Relaxed structures: P-3m1 MgBr2(0001) on P3121 BaZnO2(10-10)

6 cells of MgBr2(0001) on 2 of BaZnO2(10-10), with [1-100] along [0001]; the film is strained by +2.2% and +1.2% in the plane and −0.6% along its normal. The learned potential PET-MAD placed the film on the substrate, for up to three pairs of terminations. DFT then relaxed up to 6 Å on each side of the interface, with the rest of the substrate held and the rest of the film rigid, and the same atoms of each slab alone.

The interface (24 Ba, 36 Br, 18 Mg, 48 O and 24 Zn atoms), relaxed in r2SCAN+rVV10:
150
Lattice="0 6.7012 0 -11.7255 0 0 0 0 51.2" pbc="T T F"
O -6.508 1.656 6.544
O -0.645 1.656 6.544
Zn -10.591 1.402 6.82
Zn -4.728 1.402 6.82
O -9.21 2.436 7.522
O -3.348 2.436 7.522
Zn -7.434 2.989 7.476
Zn -1.572 2.989 7.476
Ba -7.829 6.457 7.642
Ba -1.966 6.457 7.642
O -10.328 6.549 8.035
O -4.465 6.549 8.035
O -6.747 4.204 8.734
O -0.884 4.204 8.734
Zn -11.223 5.571 9.373
Zn -5.36 5.571 9.373
Ba -10.813 2.254 9.581
Ba -4.95 2.254 9.581
O -6.766 0.233 10.064
O -0.903 0.233 10.064
O -10.477 4.733 10.96
O -4.614 4.733 10.96
Ba -7.785 4.493 11.186
Ba -1.923 4.493 11.186
Zn -7.579 1.11 11.559
Zn -1.716 1.11 11.559
O -9.303 1.955 11.622
O -3.44 1.955 11.622
O -6.371 2.512 12.408
O -0.509 2.512 12.408
Zn -10.51 3.351 12.449
Zn -4.647 3.351 12.449
Ba -10.712 0 12.798
Ba -4.849 0 12.798
O -7.466 6.423 13.041
O -1.604 6.423 13.041
O -9.613 4.189 13.922
O -3.75 4.189 13.922
Ba -7.89 2.234 14.554
Ba -2.027 2.234 14.554
Zn -8.293 5.584 14.554
Zn -2.43 5.584 14.554
O -9.613 0.278 15.186
O -3.75 0.278 15.186
O -7.466 4.746 16.067
O -1.604 4.746 16.067
Ba -10.712 4.467 16.309
Ba -4.849 4.467 16.309
Zn -10.51 1.117 16.659
Zn -4.647 1.117 16.659
O -6.371 1.955 16.699
O -0.509 1.955 16.699
O -9.303 2.512 17.486
O -3.44 2.512 17.486
Zn -7.579 3.351 17.526
Zn -1.716 3.351 17.526
Ba -7.78 0 17.875
Ba -1.918 0 17.875
O -10.398 6.423 18.118
O -4.535 6.423 18.118
O -6.682 4.189 18.999
O -0.819 4.189 18.999
Ba -10.821 2.234 19.631
Ba -4.959 2.234 19.631
Zn -11.225 5.584 19.631
Zn -5.362 5.584 19.631
O -6.682 0.278 20.263
O -0.819 0.278 20.263
O -10.416 4.718 21.139
O -4.551 4.725 21.141
Ba -1.914 4.449 21.395
Ba -7.779 4.453 21.402
Zn -7.568 1.099 21.749
Zn -1.707 1.103 21.748
O -9.294 1.946 21.801
O -3.421 1.983 21.811
O -6.389 2.493 22.589
O -0.524 2.487 22.599
Zn -10.537 3.331 22.601
Zn -4.682 3.353 22.614
Ba -4.8 0.004 22.936
Ba -10.685 6.691 22.95
O -7.436 6.399 23.178
O -1.609 6.396 23.163
O -9.635 4.132 24.083
O -3.828 4.158 24.127
Ba -7.961 2.216 24.711
Ba -2.125 2.249 24.707
Zn -8.19 5.574 24.745
Zn -2.342 5.599 24.761
O -9.596 0.16 25.349
O -3.735 0.207 25.346
O -7.254 4.428 25.94
O -1.357 4.457 25.913
Ba -10.707 4.814 26.271
Ba -4.9 4.91 26.296
Br -5.071 2.927 29.323
Br -1.163 2.94 29.345
Br -9.014 2.951 29.313
Br -7.035 6.301 29.297
Br -3.122 6.287 29.329
Br -10.956 6.315 29.399
Mg -8.973 0.721 30.816
Mg -5.084 0.678 30.804
Mg -1.193 0.728 30.848
Mg -7.046 4.071 30.767
Mg -3.113 4.063 30.813
Mg -10.952 4.044 30.86
Br -10.935 1.821 32.323
Br -7.032 1.836 32.268
Br -3.146 1.825 32.299
Br -8.972 5.176 32.288
Br -5.093 5.16 32.279
Br -1.184 5.176 32.316
Br -8.989 2.912 35.542
Br -5.081 2.912 35.542
Br -1.172 2.912 35.542
Br -10.944 6.263 35.542
Br -7.035 6.263 35.542
Br -3.127 6.263 35.542
Mg -8.989 0.678 37.019
Mg -5.081 0.678 37.019
Mg -1.172 0.678 37.019
Mg -10.944 4.029 37.019
Mg -7.035 4.029 37.019
Mg -3.127 4.029 37.019
Br -10.944 1.795 38.495
Br -7.035 1.795 38.495
Br -3.127 1.795 38.495
Br -8.99 5.146 38.495
Br -5.081 5.146 38.495
Br -1.173 5.146 38.495
Br -8.987 2.902 41.72
Br -5.079 2.902 41.72
Br -1.17 2.902 41.72
Br -10.941 6.253 41.72
Br -7.033 6.253 41.72
Br -3.124 6.253 41.72
Mg -8.99 0.666 43.195
Mg -5.082 0.666 43.195
Mg -1.173 0.666 43.195
Mg -10.945 4.017 43.195
Mg -7.036 4.017 43.195
Mg -3.128 4.017 43.195
Br -10.942 1.784 44.68
Br -7.033 1.784 44.68
Br -3.125 1.784 44.68
Br -8.987 5.135 44.68
Br -5.079 5.135 44.68
Br -1.17 5.135 44.68

The strained slab of P-3m1 MgBr2(0001) alone (36 Br and 18 Mg atoms), relaxed in r2SCAN+rVV10:
54
Lattice="0 6.7012 0 -11.7255 0 0 0 0 28.8" pbc="T T F"
Br -8.982 2.903 6.737
Br -5.074 2.903 6.738
Br -1.165 2.904 6.737
Br -10.936 6.254 6.737
Br -7.026 6.256 6.736
Br -3.118 6.255 6.738
Mg -8.984 0.672 8.218
Mg -5.075 0.673 8.22
Mg -1.168 0.671 8.217
Mg -10.938 4.022 8.218
Mg -7.03 4.024 8.218
Mg -3.12 4.023 8.219
Br -10.938 1.784 9.691
Br -7.029 1.785 9.692
Br -3.119 1.786 9.692
Br -8.983 5.136 9.692
Br -5.073 5.136 9.691
Br -1.165 5.134 9.692
Br -8.983 2.898 12.925
Br -5.075 2.898 12.925
Br -1.166 2.898 12.925
Br -10.938 6.249 12.925
Br -7.029 6.249 12.925
Br -3.121 6.249 12.925
Mg -8.983 0.664 14.402
Mg -5.075 0.664 14.402
Mg -1.166 0.664 14.402
Mg -10.937 4.015 14.402
Mg -7.029 4.015 14.402
Mg -3.12 4.015 14.402
Br -10.938 1.782 15.879
Br -7.029 1.782 15.879
Br -3.121 1.782 15.879
Br -8.983 5.132 15.879
Br -5.075 5.132 15.879
Br -1.166 5.132 15.879
Br -8.981 2.888 19.104
Br -5.072 2.888 19.104
Br -1.164 2.888 19.104
Br -10.935 6.239 19.104
Br -7.027 6.239 19.104
Br -3.118 6.239 19.104
Mg -8.984 0.653 20.578
Mg -5.076 0.653 20.578
Mg -1.167 0.653 20.578
Mg -10.938 4.003 20.578
Mg -7.03 4.003 20.578
Mg -3.122 4.003 20.578
Br -10.935 1.771 22.064
Br -7.027 1.771 22.064
Br -3.118 1.771 22.064
Br -8.981 5.121 22.064
Br -5.073 5.121 22.064
Br -1.164 5.121 22.064

The interface (24 Ba, 36 Br, 18 Mg, 48 O and 24 Zn atoms), relaxed in r2SCAN+rVV10:
150
Lattice="0 6.7012 0 -11.7255 0 0 0 0 50.4" pbc="T T F"
Ba -10.751 6.277 6.506
Ba -4.889 6.277 6.506
O -7.195 0.009 6.989
O -1.333 0.009 6.989
O -9.625 4.282 7.49
O -3.762 4.282 7.49
Ba -7.984 2.219 8.132
Ba -2.122 2.219 8.132
Zn -8.244 5.579 8.09
Zn -2.381 5.579 8.09
O -9.693 0.324 8.708
O -3.83 0.324 8.708
O -7.486 4.763 9.672
O -1.623 4.763 9.672
Ba -10.692 4.463 9.889
Ba -4.829 4.463 9.889
Zn -10.542 1.115 10.229
Zn -4.679 1.115 10.229
O -6.381 1.979 10.253
O -0.518 1.979 10.253
O -9.287 2.486 11.026
O -3.425 2.486 11.026
Zn -7.574 3.363 11.089
Zn -1.711 3.363 11.089
Ba -7.784 0.011 11.449
Ba -1.921 0.011 11.449
O -10.413 6.441 11.698
O -4.55 6.441 11.698
O -6.682 4.189 12.571
O -0.819 4.189 12.571
Ba -10.821 2.234 13.204
Ba -4.959 2.234 13.204
Zn -11.225 5.584 13.204
Zn -5.362 5.584 13.204
O -6.682 0.278 13.836
O -0.819 0.278 13.836
O -10.398 4.746 14.717
O -4.535 4.746 14.717
Ba -7.78 4.467 14.959
Ba -1.918 4.467 14.959
Zn -7.579 1.117 15.309
Zn -1.716 1.117 15.309
O -9.303 1.955 15.349
O -3.44 1.955 15.349
O -6.371 2.512 16.136
O -0.509 2.512 16.136
Zn -10.51 3.351 16.176
Zn -4.647 3.351 16.176
Ba -10.712 0 16.525
Ba -4.849 0 16.525
O -7.466 6.423 16.768
O -1.604 6.423 16.768
O -9.613 4.189 17.649
O -3.75 4.189 17.649
Ba -7.89 2.234 18.281
Ba -2.027 2.234 18.281
Zn -8.293 5.584 18.281
Zn -2.43 5.584 18.281
O -9.613 0.278 18.913
O -3.75 0.278 18.913
O -7.466 4.746 19.794
O -1.604 4.746 19.794
Ba -10.712 4.467 20.037
Ba -4.849 4.467 20.037
Zn -10.51 1.117 20.386
Zn -4.647 1.117 20.386
O -6.371 1.955 20.427
O -0.509 1.955 20.427
O -9.282 2.509 21.146
O -3.414 2.505 21.145
Zn -7.57 3.357 21.269
Zn -1.705 3.361 21.274
Ba -7.777 6.68 21.611
Ba -1.921 6.689 21.594
O -10.434 6.439 21.853
O -4.585 6.434 21.865
O -6.721 4.217 22.751
O -0.851 4.226 22.756
Ba -10.799 2.211 23.253
Ba -4.94 2.193 23.254
Zn -11.199 5.617 23.419
Zn -5.335 5.588 23.435
O -0.882 0.277 24.008
O -6.756 0.234 24.052
O -4.412 4.59 24.751
O -10.287 4.753 24.818
Ba -1.937 4.782 25.144
Ba -7.779 4.684 25.151
Zn -7.459 1.446 25.303
Zn -1.607 1.481 25.262
O -3.407 1.887 25.335
O -9.186 2.149 25.299
Zn -4.65 3.113 26.023
Zn -10.563 3.234 25.99
O -0.628 2.83 26.1
O -6.44 2.747 26.181
Br -9.205 0.747 28.616
Br -5.313 0.709 28.589
Br -1.382 0.693 28.583
Br -3.373 4.092 28.555
Br -11.088 4.157 28.689
Br -7.312 4.18 28.714
Mg -3.361 1.819 30.016
Mg -11.145 1.858 30.071
Mg -7.254 1.87 30.053
Mg -5.327 5.248 30.126
Mg -1.386 5.234 30.118
Mg -9.189 5.263 30.229
Br -5.277 2.978 31.527
Br -1.416 2.966 31.504
Br -9.21 2.96 31.602
Br -3.343 6.321 31.564
Br -11.186 6.364 31.616
Br -7.236 6.394 31.641
Br -9.209 0.744 34.819
Br -5.301 0.744 34.819
Br -1.392 0.744 34.819
Br -11.164 4.094 34.819
Br -7.255 4.094 34.819
Br -3.347 4.094 34.819
Mg -11.164 1.86 36.296
Mg -7.255 1.86 36.296
Mg -3.346 1.86 36.296
Mg -9.209 5.211 36.296
Mg -5.301 5.211 36.296
Mg -1.392 5.211 36.296
Br -9.21 2.978 37.772
Br -5.301 2.978 37.772
Br -1.393 2.978 37.772
Br -11.164 6.328 37.772
Br -7.255 6.328 37.772
Br -3.347 6.328 37.772
Br -9.207 0.734 40.998
Br -5.299 0.734 40.998
Br -1.39 0.734 40.998
Br -11.161 4.085 40.998
Br -7.253 4.085 40.998
Br -3.344 4.085 40.998
Mg -11.165 1.849 42.472
Mg -7.256 1.849 42.472
Mg -3.348 1.849 42.472
Mg -9.21 5.199 42.472
Mg -5.302 5.199 42.472
Mg -1.393 5.199 42.472
Br -9.207 2.967 43.957
Br -5.299 2.967 43.957
Br -1.39 2.967 43.957
Br -11.162 6.317 43.957
Br -7.253 6.317 43.957
Br -3.345 6.317 43.957

The interface (24 Ba, 36 Br, 18 Mg, 48 O and 24 Zn atoms), relaxed in r2SCAN+rVV10:
150
Lattice="0 6.7012 0 -11.7255 0 0 0 0 50.4" pbc="T T F"
Ba -10.864 4.152 6.56
Ba -5.002 4.152 6.56
O -7.496 4.737 6.599
O -1.633 4.737 6.599
O -6.314 1.936 7.259
O -0.451 1.936 7.259
Zn -10.633 1.004 7.528
Zn -4.771 1.004 7.528
Zn -7.667 3.288 7.832
Zn -1.804 3.288 7.832
O -9.308 2.29 8.016
O -3.445 2.29 8.016
Ba -7.765 6.571 8.227
Ba -1.903 6.571 8.227
O -10.425 6.035 8.338
O -4.562 6.035 8.338
O -6.777 4.135 9.474
O -0.915 4.135 9.474
Zn -11.28 5.524 10.027
Zn -5.418 5.524 10.027
Ba -10.883 2.341 10.166
Ba -5.021 2.341 10.166
O -6.596 0.277 10.72
O -0.734 0.277 10.72
O -10.398 4.746 11.573
O -4.535 4.746 11.573
Ba -7.78 4.467 11.815
Ba -1.918 4.467 11.815
Zn -7.579 1.117 12.165
Zn -1.716 1.117 12.165
O -9.303 1.955 12.205
O -3.44 1.955 12.205
O -6.371 2.512 12.991
O -0.509 2.512 12.991
Zn -10.51 3.351 13.032
Zn -4.647 3.351 13.032
Ba -10.712 0 13.381
Ba -4.849 0 13.381
O -7.466 6.423 13.624
O -1.604 6.423 13.624
O -9.613 4.189 14.505
O -3.75 4.189 14.505
Ba -7.89 2.234 15.137
Ba -2.027 2.234 15.137
Zn -8.293 5.584 15.137
Zn -2.43 5.584 15.137
O -9.613 0.278 15.769
O -3.75 0.278 15.769
O -7.466 4.746 16.65
O -1.604 4.746 16.65
Ba -10.712 4.467 16.893
Ba -4.849 4.467 16.893
Zn -10.51 1.117 17.242
Zn -4.647 1.117 17.242
O -6.371 1.955 17.282
O -0.509 1.955 17.282
O -9.303 2.512 18.069
O -3.44 2.512 18.069
Zn -7.579 3.351 18.109
Zn -1.716 3.351 18.109
Ba -7.78 0 18.459
Ba -1.918 0 18.459
O -10.398 6.423 18.701
O -4.535 6.423 18.701
O -6.682 4.189 19.582
O -0.819 4.189 19.582
Ba -10.821 2.234 20.214
Ba -4.959 2.234 20.214
Zn -11.225 5.584 20.214
Zn -5.362 5.584 20.214
O -6.663 0.28 20.852
O -0.805 0.281 20.861
O -4.543 4.732 21.731
O -10.435 4.763 21.78
Ba -7.767 4.426 22.008
Ba -1.879 4.448 22.023
Zn -7.614 1.1 22.296
Zn -1.719 1.11 22.317
O -9.293 1.962 22.272
O -3.405 1.97 22.314
O -6.315 2.464 23.141
O -0.443 2.483 23.185
Zn -10.447 3.346 23.214
Zn -4.609 3.348 23.187
Ba -4.95 0.073 23.414
Ba -10.778 0.11 23.503
O -7.481 6.415 23.764
O -1.59 6.439 23.81
O -9.183 3.915 24.564
O -3.434 4.035 24.552
Zn -8.651 5.598 25.135
Zn -2.839 5.703 25.119
Ba -2.029 2.122 25.318
Ba -7.727 2.025 25.37
O -3.781 0.478 25.712
O -9.499 0.389 25.787
Br -5.044 2.249 28.48
Br -3.035 5.525 28.537
Br -10.918 5.554 28.543
Br -6.995 5.567 28.452
Br -1.099 2.222 28.609
Br -8.963 2.277 28.584
Mg -8.953 6.685 29.944
Mg -5.029 6.692 29.905
Mg -6.973 3.349 30.022
Mg -3.103 3.349 30.048
Mg -10.88 3.392 30.099
Mg -1.109 6.64 30.053
Br -6.971 1.084 31.432
Br -10.88 1.103 31.497
Br -3.106 1.093 31.46
Br -8.907 4.499 31.507
Br -5.048 4.483 31.474
Br -1.135 4.441 31.557
Br -8.934 2.212 34.74
Br -5.025 2.212 34.74
Br -1.117 2.212 34.74
Br -10.888 5.562 34.74
Br -6.979 5.562 34.74
Br -3.071 5.562 34.74
Mg -10.888 3.329 36.217
Mg -6.979 3.329 36.217
Mg -3.071 3.329 36.217
Mg -8.934 6.679 36.217
Mg -5.025 6.679 36.217
Mg -1.117 6.679 36.217
Br -10.888 1.095 37.694
Br -6.98 1.095 37.694
Br -3.071 1.095 37.694
Br -8.934 4.446 37.694
Br -5.025 4.446 37.694
Br -1.117 4.446 37.694
Br -8.931 2.202 40.919
Br -5.023 2.202 40.919
Br -1.114 2.202 40.919
Br -10.886 5.553 40.919
Br -6.977 5.553 40.919
Br -3.069 5.553 40.919
Mg -10.889 3.317 42.393
Mg -6.98 3.317 42.393
Mg -3.072 3.317 42.393
Mg -8.935 6.667 42.393
Mg -5.026 6.667 42.393
Mg -1.118 6.667 42.393
Br -10.886 1.084 43.879
Br -6.977 1.084 43.879
Br -3.069 1.084 43.879
Br -8.931 4.435 43.879
Br -5.023 4.435 43.879
Br -1.115 4.435 43.879
